Relaxed structures from a DFT study of these cases:
- a single Pt adatom on W(110)
- a 2-atom Pt cluster on W(110)
- a 3-atom Pt cluster on W(110)
- a 4-atom Pt cluster on W(110)
- a 5-atom Pt cluster on W(110)
- a 6-atom Pt cluster on W(110)

They can include metastable forms and reference structures, such as a clean host or a free molecule. Learned potentials proposed many of the starting structures, and made any amorphous part.

A slab (Pt2W96), relaxed in PBEsol with the first 48 atoms held:
98
Lattice="10.9275 -7.7269 0 7.285 10.3025 0 0 0 25.1433" pbc="T T F"
W 7.285 -5.151 1.995
W 10.017 -5.151 1.995
W 3.643 -2.575 1.995
W 6.375 -2.575 1.995
W 9.106 -2.575 1.995
W 11.838 -2.575 1.995
W 0 0 1.995
W 2.732 0 1.995
W 5.464 0 1.995
W 8.195 0 1.995
W 10.927 0 1.995
W 13.659 0 1.995
W 1.821 2.575 1.995
W 4.553 2.575 1.995
W 7.285 2.575 1.995
W 10.017 2.575 1.995
W 12.749 2.575 1.995
W 15.481 2.575 1.995
W 3.643 5.151 1.995
W 6.375 5.151 1.995
W 9.106 5.151 1.995
W 11.838 5.151 1.995
W 5.464 7.727 1.995
W 8.195 7.727 1.995
W 9.106 -6.439 4.227
W 5.464 -3.863 4.227
W 8.195 -3.863 4.227
W 10.927 -3.863 4.227
W 1.821 -1.288 4.227
W 4.553 -1.288 4.227
W 7.285 -1.288 4.227
W 10.017 -1.288 4.227
W 12.749 -1.288 4.227
W 0.911 1.288 4.227
W 3.643 1.288 4.227
W 6.375 1.288 4.227
W 9.106 1.288 4.227
W 11.838 1.288 4.227
W 14.57 1.288 4.227
W 2.732 3.863 4.227
W 5.464 3.863 4.227
W 8.195 3.863 4.227
W 10.927 3.863 4.227
W 13.659 3.863 4.227
W 4.553 6.439 4.227
W 7.285 6.44 4.227
W 10.017 6.44 4.227
W 6.375 9.015 4.227
W 8.21 0.02 6.434
W 11.824 5.131 6.434
W 7.28 -5.148 6.47
W 10.01 -5.146 6.466
W 3.647 -2.579 6.47
W 6.374 -2.576 6.475
W 9.101 -2.572 6.47
W 11.835 -2.58 6.461
W 0.001 0.002 6.467
W 2.739 -0.005 6.467
W 5.469 -0.004 6.47
W 10.934 -0.001 6.459
W 13.664 -0.003 6.459
W 1.82 2.574 6.467
W 4.55 2.572 6.461
W 7.282 2.582 6.459
W 10.017 2.576 6.462
W 12.752 2.57 6.459
W 15.483 2.58 6.461
W 3.64 5.148 6.459
W 6.369 5.155 6.459
W 9.099 5.152 6.459
W 5.466 7.73 6.459
W 8.198 7.731 6.461
W 9.098 -6.425 8.615
W 10.912 -3.861 8.615
W 1.837 -1.291 8.615
W 10.033 -1.27 8.604
W 12.761 -1.296 8.612
W 7.329 -1.225 8.636
W 0.911 1.288 8.616
W 3.65 1.274 8.615
W 6.386 1.309 8.604
W 9.117 1.303 8.603
W 11.845 1.283 8.615
W 14.582 1.279 8.612
W 10.916 3.848 8.603
W 13.648 3.842 8.604
W 2.729 3.86 8.617
W 5.452 3.872 8.612
W 8.189 3.868 8.615
W 4.553 6.439 8.615
W 7.273 6.447 8.612
W 10 6.421 8.604
W 12.704 6.377 8.636
W 6.377 9.018 8.617
W 8.172 -3.847 8.677
W 4.576 -1.304 8.677
Pt 6.376 -2.575 10.514
Pt 6.388 -2.565 12.847

A slab (Pt3W96), relaxed in r2SCAN+rVV10 with the first 48 atoms held:
99
Lattice="10.9521 -7.7443 0 7.3014 10.3257 0 0 0 25.2" pbc="T T F"
W 7.301 -5.163 2
W 10.039 -5.163 2
W 3.651 -2.581 2
W 6.389 -2.581 2
W 9.127 -2.581 2
W 11.865 -2.581 2
W 0 0 2
W 2.738 0 2
W 5.476 0 2
W 8.214 0 2
W 10.952 0 2
W 13.69 0 2
W 1.825 2.581 2
W 4.563 2.581 2
W 7.301 2.581 2
W 10.039 2.581 2
W 12.778 2.581 2
W 15.516 2.581 2
W 3.651 5.163 2
W 6.389 5.163 2
W 9.127 5.163 2
W 11.865 5.163 2
W 5.476 7.744 2
W 8.214 7.744 2
W 9.127 -6.454 4.236
W 5.476 -3.872 4.236
W 8.214 -3.872 4.236
W 10.952 -3.872 4.236
W 1.825 -1.291 4.236
W 4.563 -1.291 4.236
W 7.301 -1.291 4.236
W 10.039 -1.291 4.236
W 12.778 -1.291 4.236
W 0.913 1.291 4.236
W 3.651 1.291 4.236
W 6.389 1.291 4.236
W 9.127 1.291 4.236
W 11.865 1.291 4.236
W 14.603 1.291 4.236
W 2.738 3.872 4.236
W 5.476 3.872 4.236
W 8.214 3.872 4.236
W 10.952 3.872 4.236
W 13.69 3.872 4.236
W 4.563 6.454 4.236
W 7.301 6.454 4.236
W 10.039 6.454 4.236
W 6.389 9.035 4.236
W 16.404 -0.013 6.449
W 7.325 2.595 6.449
W 7.313 -5.162 6.491
W 10.055 -5.169 6.5
W 6.373 -2.576 6.5
W 9.115 -2.582 6.491
W 11.86 -2.579 6.481
W 14.6 -2.577 6.471
W 0.009 0 6.511
W 2.739 0 6.518
W 5.468 0 6.511
W 8.204 -0.002 6.488
W 10.942 -0.002 6.477
W 13.677 0.001 6.473
W 1.849 2.592 6.464
W 4.586 2.595 6.458
W 10.053 2.58 6.473
W 12.788 2.583 6.477
W 15.526 2.584 6.488
W 6.389 5.163 6.466
W 9.13 5.159 6.471
W 11.87 5.16 6.481
W 8.192 7.731 6.458
W 10.929 7.734 6.464
W 8.214 -3.873 8.647
W 10.976 -3.867 8.64
W 10.01 -1.286 8.639
W 12.76 -1.287 8.644
W 15.487 -1.293 8.629
W 9.152 1.299 8.643
W 11.864 1.291 8.645
W 14.576 1.283 8.643
W 2.767 3.895 8.623
W 5.503 3.898 8.619
W 8.242 3.875 8.629
W 10.969 3.869 8.644
W 13.72 3.867 8.639
W 7.274 6.428 8.619
W 10.011 6.431 8.623
W 12.753 6.448 8.64
W 9.156 -6.47 8.708
W 4.447 -1.376 8.717
W 7.274 -1.279 8.708
W 17.244 1.204 8.66
W 1.028 1.376 8.714
W 3.745 1.389 8.7
W 6.484 1.378 8.66
W 9.031 8.936 8.7
Pt 5.516 0.024 10.54
Pt 7.303 10.279 10.536
Pt 2.761 -0.016 10.614

A slab (Pt3W96), relaxed in r2SCAN+rVV10 with the first 48 atoms held:
99
Lattice="10.9521 -7.7443 0 7.3014 10.3257 0 0 0 25.2" pbc="T T F"
W 7.301 -5.163 2
W 10.039 -5.163 2
W 3.651 -2.581 2
W 6.389 -2.581 2
W 9.127 -2.581 2
W 11.865 -2.581 2
W 0 0 2
W 2.738 0 2
W 5.476 0 2
W 8.214 0 2
W 10.952 0 2
W 13.69 0 2
W 1.825 2.581 2
W 4.563 2.581 2
W 7.301 2.581 2
W 10.039 2.581 2
W 12.778 2.581 2
W 15.516 2.581 2
W 3.651 5.163 2
W 6.389 5.163 2
W 9.127 5.163 2
W 11.865 5.163 2
W 5.476 7.744 2
W 8.214 7.744 2
W 9.127 -6.454 4.236
W 5.476 -3.872 4.236
W 8.214 -3.872 4.236
W 10.952 -3.872 4.236
W 1.825 -1.291 4.236
W 4.563 -1.291 4.236
W 7.301 -1.291 4.236
W 10.039 -1.291 4.236
W 12.778 -1.291 4.236
W 0.913 1.291 4.236
W 3.651 1.291 4.236
W 6.389 1.291 4.236
W 9.127 1.291 4.236
W 11.865 1.291 4.236
W 14.603 1.291 4.236
W 2.738 3.872 4.236
W 5.476 3.872 4.236
W 8.214 3.872 4.236
W 10.952 3.872 4.236
W 13.69 3.872 4.236
W 4.563 6.454 4.236
W 7.301 6.454 4.236
W 10.039 6.454 4.236
W 6.389 9.035 4.236
W 7.296 -5.155 6.49
W 10.036 -5.157 6.487
W 6.386 -2.578 6.507
W 9.117 -2.574 6.491
W 11.861 -2.586 6.485
W 0.003 0.005 6.485
W 2.747 -0.007 6.491
W 5.479 -0.004 6.507
W 8.218 0.025 6.46
W 10.956 -0.003 6.478
W 13.693 -0.005 6.477
W 16.425 0.005 6.477
W 1.829 2.576 6.487
W 4.569 2.574 6.49
W 7.311 2.603 6.454
W 10.046 2.582 6.476
W 12.783 2.573 6.477
W 15.52 2.588 6.479
W 11.855 5.141 6.454
W 3.646 5.156 6.479
W 6.383 5.172 6.477
W 9.121 5.162 6.476
W 8.21 7.747 6.478
W 10.948 7.719 6.46
W 9.121 -6.44 8.641
W 10.938 -3.869 8.644
W 10.04 -1.272 8.628
W 12.785 -1.3 8.642
W 15.502 -1.282 8.641
W 0.927 1.288 8.644
W 9.144 1.32 8.619
W 11.879 1.279 8.64
W 14.616 1.282 8.641
W 17.333 1.3 8.642
W 13.691 3.847 8.632
W 2.744 3.859 8.641
W 5.475 3.897 8.632
W 8.216 3.886 8.63
W 10.95 3.858 8.63
W 10.022 6.425 8.619
W 7.287 6.466 8.641
W 9.127 9.016 8.628
W 8.189 -3.857 8.706
W 4.517 -1.371 8.695
W 7.348 -1.21 8.695
W 3.676 1.276 8.706
W 6.426 1.375 8.68
W 12.74 6.37 8.68
Pt 6.448 -2.622 10.567
Pt 5.419 0.039 10.567
Pt 5.938 -1.289 12.62

A slab (Pt3W96), relaxed in RPBE with the first 48 atoms held:
99
Lattice="11.0765 -7.8323 0 7.3843 10.443 0 0 0 25.4863" pbc="T T F"
W 7.384 -5.222 2.023
W 10.153 -5.222 2.023
W 3.692 -2.61 2.023
W 6.462 -2.61 2.023
W 9.231 -2.61 2.023
W 12 -2.61 2.023
W 0 0 2.023
W 2.769 0 2.023
W 5.538 0 2.023
W 8.307 0 2.023
W 11.076 0 2.023
W 13.846 0 2.023
W 1.846 2.61 2.023
W 4.615 2.61 2.023
W 7.384 2.61 2.023
W 10.153 2.61 2.023
W 12.923 2.61 2.023
W 15.692 2.61 2.023
W 3.693 5.222 2.023
W 6.462 5.222 2.023
W 9.231 5.222 2.023
W 12 5.222 2.023
W 5.538 7.832 2.023
W 8.307 7.832 2.023
W 9.231 -6.527 4.284
W 5.538 -3.916 4.284
W 8.307 -3.916 4.284
W 11.076 -3.916 4.284
W 1.846 -1.306 4.284
W 4.615 -1.306 4.284
W 7.384 -1.306 4.284
W 10.153 -1.306 4.284
W 12.923 -1.306 4.284
W 0.923 1.306 4.284
W 3.692 1.306 4.284
W 6.462 1.306 4.284
W 9.231 1.306 4.284
W 12 1.306 4.284
W 14.769 1.306 4.284
W 2.769 3.916 4.284
W 5.538 3.916 4.284
W 8.307 3.916 4.284
W 11.076 3.916 4.284
W 13.846 3.916 4.284
W 4.615 6.527 4.284
W 7.384 6.527 4.284
W 10.153 6.527 4.284
W 6.462 9.138 4.284
W 14.766 -2.607 6.543
W 11.066 -0.002 6.549
W 13.832 0.001 6.545
W 16.591 -0.014 6.519
W 1.872 2.619 6.537
W 4.639 2.624 6.53
W 7.408 2.625 6.519
W 10.167 2.61 6.545
W 12.933 2.613 6.549
W 6.461 5.222 6.537
W 9.233 5.218 6.543
W 8.283 7.819 6.53
W 11.05 7.824 6.538
W 7.397 -5.221 6.563
W 10.171 -5.228 6.574
W 6.444 -2.604 6.574
W 9.218 -2.611 6.563
W 11.995 -2.609 6.553
W 0.009 -0.001 6.589
W 2.769 0 6.596
W 5.529 0.001 6.589
W 8.296 -0.002 6.561
W 15.703 2.612 6.562
W 12.004 5.22 6.553
W 8.307 -3.916 8.737
W 11.101 -3.91 8.729
W 10.126 -1.3 8.731
W 12.907 -1.302 8.734
W 15.664 -1.308 8.718
W 9.257 1.315 8.732
W 11.999 1.305 8.736
W 14.741 1.296 8.732
W 2.799 3.938 8.713
W 5.566 3.942 8.709
W 8.335 3.919 8.718
W 11.092 3.912 8.734
W 13.874 3.91 8.731
W 7.356 6.501 8.709
W 10.124 6.505 8.713
W 12.898 6.521 8.729
W 9.254 -6.54 8.801
W 4.496 -1.387 8.817
W 7.361 -1.295 8.801
W 17.442 1.216 8.758
W 1.041 1.387 8.815
W 3.787 1.405 8.797
W 6.556 1.395 8.757
W 9.134 9.039 8.798
Pt 2.78 -0.007 10.74
Pt 5.616 -0.001 10.675
Pt 18.402 2.602 10.674

A slab (Pt3W96), relaxed in PBEsol with the first 48 atoms held:
99
Lattice="10.9275 -7.7269 0 7.285 10.3025 0 0 0 25.1433" pbc="T T F"
W 7.285 -5.151 1.995
W 10.017 -5.151 1.995
W 3.643 -2.575 1.995
W 6.375 -2.575 1.995
W 9.106 -2.575 1.995
W 11.838 -2.575 1.995
W 0 0 1.995
W 2.732 0 1.995
W 5.464 0 1.995
W 8.195 0 1.995
W 10.927 0 1.995
W 13.659 0 1.995
W 1.821 2.575 1.995
W 4.553 2.575 1.995
W 7.285 2.575 1.995
W 10.017 2.575 1.995
W 12.749 2.575 1.995
W 15.481 2.575 1.995
W 3.643 5.151 1.995
W 6.375 5.151 1.995
W 9.106 5.151 1.995
W 11.838 5.151 1.995
W 5.464 7.727 1.995
W 8.195 7.727 1.995
W 9.106 -6.439 4.227
W 5.464 -3.863 4.227
W 8.195 -3.863 4.227
W 10.927 -3.863 4.227
W 1.821 -1.288 4.227
W 4.553 -1.288 4.227
W 7.285 -1.288 4.227
W 10.017 -1.288 4.227
W 12.749 -1.288 4.227
W 0.911 1.288 4.227
W 3.643 1.288 4.227
W 6.375 1.288 4.227
W 9.106 1.288 4.227
W 11.838 1.288 4.227
W 14.57 1.288 4.227
W 2.732 3.863 4.227
W 5.464 3.863 4.227
W 8.195 3.863 4.227
W 10.927 3.863 4.227
W 13.659 3.863 4.227
W 4.553 6.439 4.227
W 7.285 6.44 4.227
W 10.017 6.44 4.227
W 6.375 9.015 4.227
W 16.366 -0.014 6.427
W 1.847 2.585 6.446
W 4.577 2.589 6.437
W 7.31 2.59 6.426
W 6.374 5.151 6.445
W 8.171 7.713 6.438
W 10.902 7.718 6.446
W 7.298 -5.15 6.473
W 10.034 -5.158 6.484
W 6.357 -2.569 6.484
W 9.093 -2.577 6.473
W 11.832 -2.575 6.462
W 14.566 -2.572 6.451
W 0.009 0 6.496
W 2.732 0 6.504
W 5.455 0.001 6.496
W 8.186 -0.002 6.47
W 10.917 -0.003 6.457
W 13.645 0 6.453
W 10.031 2.575 6.453
W 12.759 2.578 6.457
W 15.491 2.578 6.47
W 9.11 5.148 6.451
W 11.844 5.15 6.462
W 8.195 -3.863 8.62
W 10.951 -3.858 8.616
W 9.988 -1.283 8.614
W 12.73 -1.285 8.617
W 15.45 -1.292 8.602
W 17.19 1.19 8.633
W 9.139 1.297 8.617
W 11.838 1.288 8.617
W 14.537 1.279 8.617
W 6.485 1.387 8.632
W 2.761 3.888 8.599
W 5.493 3.893 8.594
W 8.226 3.867 8.601
W 10.946 3.86 8.616
W 13.688 3.859 8.614
W 7.255 6.41 8.594
W 9.988 6.414 8.598
W 12.726 6.434 8.616
W 9.141 -6.461 8.684
W 4.424 -1.376 8.697
W 7.251 -1.268 8.685
W 1.039 1.377 8.695
W 3.758 1.391 8.675
W 8.989 8.911 8.676
Pt 5.489 0.042 10.497
Pt 7.28 10.25 10.497
Pt 2.743 -0.009 10.566

A slab (Pt3W96), relaxed in RPBE with the first 48 atoms held:
99
Lattice="11.0765 -7.8323 0 7.3843 10.443 0 0 0 25.4863" pbc="T T F"
W 7.384 -5.222 2.023
W 10.153 -5.222 2.023
W 3.692 -2.61 2.023
W 6.462 -2.61 2.023
W 9.231 -2.61 2.023
W 12 -2.61 2.023
W 0 0 2.023
W 2.769 0 2.023
W 5.538 0 2.023
W 8.307 0 2.023
W 11.076 0 2.023
W 13.846 0 2.023
W 1.846 2.61 2.023
W 4.615 2.61 2.023
W 7.384 2.61 2.023
W 10.153 2.61 2.023
W 12.923 2.61 2.023
W 15.692 2.61 2.023
W 3.693 5.222 2.023
W 6.462 5.222 2.023
W 9.231 5.222 2.023
W 12 5.222 2.023
W 5.538 7.832 2.023
W 8.307 7.832 2.023
W 9.231 -6.527 4.284
W 5.538 -3.916 4.284
W 8.307 -3.916 4.284
W 11.076 -3.916 4.284
W 1.846 -1.306 4.284
W 4.615 -1.306 4.284
W 7.384 -1.306 4.284
W 10.153 -1.306 4.284
W 12.923 -1.306 4.284
W 0.923 1.306 4.284
W 3.692 1.306 4.284
W 6.462 1.306 4.284
W 9.231 1.306 4.284
W 12 1.306 4.284
W 14.769 1.306 4.284
W 2.769 3.916 4.284
W 5.538 3.916 4.284
W 8.307 3.916 4.284
W 11.076 3.916 4.284
W 13.846 3.916 4.284
W 4.615 6.527 4.284
W 7.384 6.527 4.284
W 10.153 6.527 4.284
W 6.462 9.138 4.284
W 8.31 0.026 6.533
W 11.08 -0.003 6.55
W 13.848 -0.005 6.549
W 16.612 0.006 6.549
W 7.394 2.633 6.526
W 10.159 2.611 6.548
W 12.929 2.602 6.549
W 6.455 5.231 6.549
W 9.224 5.221 6.548
W 11.99 5.199 6.526
W 11.073 7.807 6.533
W 7.379 -5.213 6.563
W 10.149 -5.215 6.561
W 6.458 -2.607 6.583
W 9.219 -2.603 6.565
W 11.996 -2.616 6.557
W 0.004 0.005 6.557
W 2.78 -0.008 6.565
W 5.542 -0.004 6.583
W 1.851 2.604 6.561
W 4.621 2.603 6.564
W 15.696 2.618 6.551
W 3.688 5.215 6.551
W 8.304 7.835 6.55
W 9.224 -6.514 8.732
W 11.062 -3.913 8.734
W 10.154 -1.285 8.719
W 12.931 -1.314 8.732
W 15.678 -1.297 8.732
W 0.938 1.302 8.734
W 9.248 1.335 8.708
W 12.014 1.294 8.731
W 14.782 1.297 8.732
W 17.53 1.314 8.732
W 2.776 3.903 8.732
W 5.539 3.943 8.723
W 8.309 3.93 8.72
W 11.074 3.902 8.72
W 13.845 3.89 8.723
W 7.37 6.539 8.731
W 10.136 6.497 8.708
W 9.23 9.118 8.719
W 8.281 -3.902 8.799
W 4.569 -1.385 8.793
W 7.431 -1.225 8.794
W 3.718 1.291 8.799
W 6.5 1.391 8.775
W 12.884 6.441 8.775
Pt 6.524 -2.657 10.7
Pt 5.478 0.044 10.7
Pt 6.006 -1.304 12.794

A slab (Pt3W96), relaxed in PBEsol with the first 48 atoms held:
99
Lattice="10.9275 -7.7269 0 7.285 10.3025 0 0 0 25.1433" pbc="T T F"
W 7.285 -5.151 1.995
W 10.017 -5.151 1.995
W 3.643 -2.575 1.995
W 6.375 -2.575 1.995
W 9.106 -2.575 1.995
W 11.838 -2.575 1.995
W 0 0 1.995
W 2.732 0 1.995
W 5.464 0 1.995
W 8.195 0 1.995
W 10.927 0 1.995
W 13.659 0 1.995
W 1.821 2.575 1.995
W 4.553 2.575 1.995
W 7.285 2.575 1.995
W 10.017 2.575 1.995
W 12.749 2.575 1.995
W 15.481 2.575 1.995
W 3.643 5.151 1.995
W 6.375 5.151 1.995
W 9.106 5.151 1.995
W 11.838 5.151 1.995
W 5.464 7.727 1.995
W 8.195 7.727 1.995
W 9.106 -6.439 4.227
W 5.464 -3.863 4.227
W 8.195 -3.863 4.227
W 10.927 -3.863 4.227
W 1.821 -1.288 4.227
W 4.553 -1.288 4.227
W 7.285 -1.288 4.227
W 10.017 -1.288 4.227
W 12.749 -1.288 4.227
W 0.911 1.288 4.227
W 3.643 1.288 4.227
W 6.375 1.288 4.227
W 9.106 1.288 4.227
W 11.838 1.288 4.227
W 14.57 1.288 4.227
W 2.732 3.863 4.227
W 5.464 3.863 4.227
W 8.195 3.863 4.227
W 10.927 3.863 4.227
W 13.659 3.863 4.227
W 4.553 6.439 4.227
W 7.285 6.44 4.227
W 10.017 6.44 4.227
W 6.375 9.015 4.227
W 8.2 0.025 6.441
W 7.295 2.598 6.434
W 11.828 5.129 6.434
W 10.923 7.702 6.441
W 7.28 -5.144 6.472
W 10.012 -5.144 6.47
W 6.371 -2.573 6.492
W 9.095 -2.567 6.474
W 11.834 -2.581 6.466
W 0.004 0.005 6.466
W 2.743 -0.008 6.474
W 5.467 -0.002 6.492
W 10.931 -0.003 6.458
W 13.662 -0.006 6.456
W 16.389 0.006 6.456
W 1.826 2.569 6.47
W 4.558 2.568 6.472
W 10.023 2.576 6.456
W 12.755 2.567 6.457
W 15.485 2.583 6.459
W 3.638 5.144 6.459
W 6.368 5.16 6.457
W 9.1 5.151 6.456
W 8.192 7.73 6.459
W 9.099 -6.426 8.615
W 10.912 -3.861 8.617
W 10.019 -1.268 8.604
W 12.756 -1.296 8.614
W 15.468 -1.279 8.613
W 0.926 1.285 8.617
W 9.127 1.318 8.593
W 11.853 1.276 8.613
W 14.582 1.279 8.613
W 17.295 1.296 8.614
W 10.925 3.847 8.603
W 13.659 3.834 8.608
W 2.739 3.85 8.615
W 5.464 3.893 8.608
W 8.198 3.88 8.603
W 9.996 6.409 8.593
W 7.27 6.452 8.613
W 9.104 8.995 8.604
W 8.162 -3.843 8.683
W 4.508 -1.379 8.668
W 7.33 -1.196 8.669
W 3.676 1.268 8.683
W 6.419 1.384 8.65
W 12.704 6.343 8.65
Pt 6.415 -2.614 10.533
Pt 5.426 0.036 10.533
Pt 5.927 -1.287 12.588

A slab (Pt4W96), relaxed in r2SCAN+rVV10 with the first 48 atoms held:
100
Lattice="10.9521 -7.7443 0 7.3014 10.3257 0 0 0 25.2" pbc="T T F"
W 7.301 -5.163 2
W 10.039 -5.163 2
W 3.651 -2.581 2
W 6.389 -2.581 2
W 9.127 -2.581 2
W 11.865 -2.581 2
W 0 0 2
W 2.738 0 2
W 5.476 0 2
W 8.214 0 2
W 10.952 0 2
W 13.69 0 2
W 1.825 2.581 2
W 4.563 2.581 2
W 7.301 2.581 2
W 10.039 2.581 2
W 12.778 2.581 2
W 15.516 2.581 2
W 3.651 5.163 2
W 6.389 5.163 2
W 9.127 5.163 2
W 11.865 5.163 2
W 5.476 7.744 2
W 8.214 7.744 2
W 9.127 -6.454 4.236
W 5.476 -3.872 4.236
W 8.214 -3.872 4.236
W 10.952 -3.872 4.236
W 1.825 -1.291 4.236
W 4.563 -1.291 4.236
W 7.301 -1.291 4.236
W 10.039 -1.291 4.236
W 12.778 -1.291 4.236
W 0.913 1.291 4.236
W 3.651 1.291 4.236
W 6.389 1.291 4.236
W 9.127 1.291 4.236
W 11.865 1.291 4.236
W 14.603 1.291 4.236
W 2.738 3.872 4.236
W 5.476 3.872 4.236
W 8.214 3.872 4.236
W 10.952 3.872 4.236
W 13.69 3.872 4.236
W 4.563 6.454 4.236
W 7.301 6.454 4.236
W 10.039 6.454 4.236
W 6.389 9.035 4.236
W 12.783 -5.135 6.447
W 8.208 -0.028 6.446
W 10.045 -5.177 6.486
W 3.649 -2.552 6.464
W 6.393 -2.585 6.474
W 9.13 -2.598 6.473
W 11.861 -2.565 6.473
W 14.598 -2.578 6.474
W 2.739 0.029 6.455
W 5.474 -0.003 6.465
W 10.946 0.014 6.486
W 13.679 0.01 6.486
W 4.565 2.584 6.465
W 7.3 2.553 6.455
W 10.038 2.593 6.51
W 12.771 2.596 6.498
W 15.523 2.567 6.499
W 6.39 5.133 6.464
W 9.128 5.168 6.523
W 11.866 5.192 6.47
W 14.614 5.153 6.486
W 5.474 7.716 6.47
W 8.212 7.739 6.523
W 7.303 10.314 6.51
W 8.23 -3.901 8.64
W 5.486 -3.833 8.628
W 10.96 -3.848 8.644
W 13.686 -3.845 8.629
W 7.305 -1.317 8.629
W 10.031 -1.314 8.645
W 12.761 -1.261 8.64
W 4.57 -1.248 8.623
W 3.657 1.331 8.619
W 6.383 1.251 8.619
W 14.589 1.273 8.641
W 5.469 3.83 8.623
W 13.701 3.891 8.641
W 4.552 6.415 8.628
W 11.913 -6.327 8.663
W 1.88 -1.145 8.7
W 9.079 1.164 8.662
W 11.833 1.326 8.702
W 8.159 3.728 8.699
W 16.46 3.838 8.702
W 11.003 4.006 8.719
W 7.247 6.304 8.713
W 10.094 6.604 8.714
W 6.338 8.9 8.718
Pt 0.062 0.004 10.54
Pt 9.983 2.57 10.542
Pt 9.115 5.172 10.595
Pt 8.239 7.727 10.594

A slab (Pt4W96), relaxed in r2SCAN+rVV10 with the first 48 atoms held:
100
Lattice="10.9521 -7.7443 0 7.3014 10.3257 0 0 0 25.2" pbc="T T F"
W 7.301 -5.163 2
W 10.039 -5.163 2
W 3.651 -2.581 2
W 6.389 -2.581 2
W 9.127 -2.581 2
W 11.865 -2.581 2
W 0 0 2
W 2.738 0 2
W 5.476 0 2
W 8.214 0 2
W 10.952 0 2
W 13.69 0 2
W 1.825 2.581 2
W 4.563 2.581 2
W 7.301 2.581 2
W 10.039 2.581 2
W 12.778 2.581 2
W 15.516 2.581 2
W 3.651 5.163 2
W 6.389 5.163 2
W 9.127 5.163 2
W 11.865 5.163 2
W 5.476 7.744 2
W 8.214 7.744 2
W 9.127 -6.454 4.236
W 5.476 -3.872 4.236
W 8.214 -3.872 4.236
W 10.952 -3.872 4.236
W 1.825 -1.291 4.236
W 4.563 -1.291 4.236
W 7.301 -1.291 4.236
W 10.039 -1.291 4.236
W 12.778 -1.291 4.236
W 0.913 1.291 4.236
W 3.651 1.291 4.236
W 6.389 1.291 4.236
W 9.127 1.291 4.236
W 11.865 1.291 4.236
W 14.603 1.291 4.236
W 2.738 3.872 4.236
W 5.476 3.872 4.236
W 8.214 3.872 4.236
W 10.952 3.872 4.236
W 13.69 3.872 4.236
W 4.563 6.454 4.236
W 7.301 6.454 4.236
W 10.039 6.454 4.236
W 6.389 9.035 4.236
W 7.294 -5.157 6.472
W 10.029 -5.178 6.457
W 12.772 -5.162 6.489
W 3.646 -2.578 6.476
W 6.38 -2.578 6.476
W 9.117 -2.603 6.461
W 11.849 -2.595 6.484
W 14.598 -2.578 6.493
W 0.008 -0.005 6.475
W 2.745 0.003 6.475
W 5.48 0.007 6.481
W 8.226 -0.006 6.492
W 10.955 -0.002 6.505
W 13.697 0.02 6.484
W 16.425 0.005 6.489
W 4.563 2.588 6.483
W 7.307 2.577 6.491
W 10.048 2.572 6.492
W 12.794 2.598 6.461
W 15.527 2.596 6.457
W 6.382 5.161 6.483
W 9.122 5.157 6.481
W 11.859 5.17 6.476
W 8.214 7.737 6.476
W 9.124 -6.452 8.615
W 5.452 -3.855 8.642
W 8.193 -3.89 8.626
W 1.842 -1.302 8.641
W 4.553 -1.284 8.641
W 7.285 -1.309 8.632
W 0.918 1.269 8.635
W 3.654 1.293 8.639
W 6.405 1.285 8.64
W 5.457 3.886 8.644
W 8.225 3.858 8.64
W 10.963 3.893 8.632
W 13.7 3.898 8.626
W 7.3 6.449 8.639
W 10.03 6.462 8.641
W 6.411 9.038 8.635
W 10.908 -3.945 8.685
W 9.971 -1.361 8.687
W 12.745 -1.267 8.667
W 9.165 1.264 8.701
W 11.908 1.379 8.687
W 14.657 1.357 8.685
W 2.727 3.85 8.697
W 4.58 6.472 8.697
Pt 12.154 -2.819 10.605
Pt 14.01 -0.193 10.605
Pt 11.04 -0.062 10.567
Pt 12.425 -1.042 12.487
